Relaxed structures: P63/mmc Zr(10-10) on Pnnm NiSb2(010)

6 cells of Zr(10-10) on 5 of NiSb2(010), with [0001] along [100]; the film is strained by +0.6% and −0.9% in the plane and +0.4% along its normal. The learned potential PET-MAD placed the film on the substrate, for up to three pairs of terminations. DFT then relaxed up to 6 Å on each side of the interface, with the rest of the substrate held and the rest of the film rigid, and the same atoms of each slab alone.

The strained slab of P63/mmc Zr(10-10) alone (Zr60), relaxed in r2SCAN+rVV10:
60
Lattice="0 5.172 0 -19.2399 0 0 0 0 25.6" pbc="T T F"
Zr -16.36 3.603 6.835
Zr -13.153 3.603 6.835
Zr -9.946 3.603 6.835
Zr -6.739 3.603 6.835
Zr -3.533 3.603 6.835
Zr -0.326 3.603 6.835
Zr -17.963 1.018 7.711
Zr -14.756 1.018 7.711
Zr -11.549 1.018 7.711
Zr -8.343 1.018 7.711
Zr -5.136 1.018 7.711
Zr -1.929 1.018 7.711
Zr -17.963 3.605 9.512
Zr -14.756 3.605 9.512
Zr -11.55 3.605 9.512
Zr -8.343 3.605 9.512
Zr -5.136 3.605 9.512
Zr -1.93 3.605 9.512
Zr -16.359 1.019 10.493
Zr -13.152 1.019 10.493
Zr -9.946 1.019 10.493
Zr -6.739 1.019 10.493
Zr -3.533 1.019 10.493
Zr -0.326 1.019 10.493
Zr -16.358 3.602 12.321
Zr -13.151 3.602 12.321
Zr -9.944 3.602 12.321
Zr -6.738 3.602 12.321
Zr -3.531 3.602 12.321
Zr -0.324 3.602 12.321
Zr -17.961 1.016 13.28
Zr -14.754 1.016 13.28
Zr -11.548 1.016 13.28
Zr -8.341 1.016 13.28
Zr -5.135 1.016 13.28
Zr -1.928 1.016 13.28
Zr -17.966 3.606 15.119
Zr -14.76 3.606 15.119
Zr -11.553 3.606 15.119
Zr -8.347 3.606 15.119
Zr -5.14 3.606 15.119
Zr -1.933 3.606 15.119
Zr -16.364 1.021 16.059
Zr -13.158 1.021 16.059
Zr -9.951 1.021 16.059
Zr -6.744 1.021 16.059
Zr -3.538 1.021 16.059
Zr -0.331 1.021 16.059
Zr -16.369 3.603 17.838
Zr -13.162 3.603 17.838
Zr -9.955 3.603 17.838
Zr -6.748 3.603 17.838
Zr -3.542 3.603 17.838
Zr -0.335 3.603 17.838
Zr -17.975 1.019 18.753
Zr -14.768 1.019 18.753
Zr -11.561 1.019 18.753
Zr -8.355 1.019 18.753
Zr -5.148 1.019 18.753
Zr -1.941 1.019 18.753
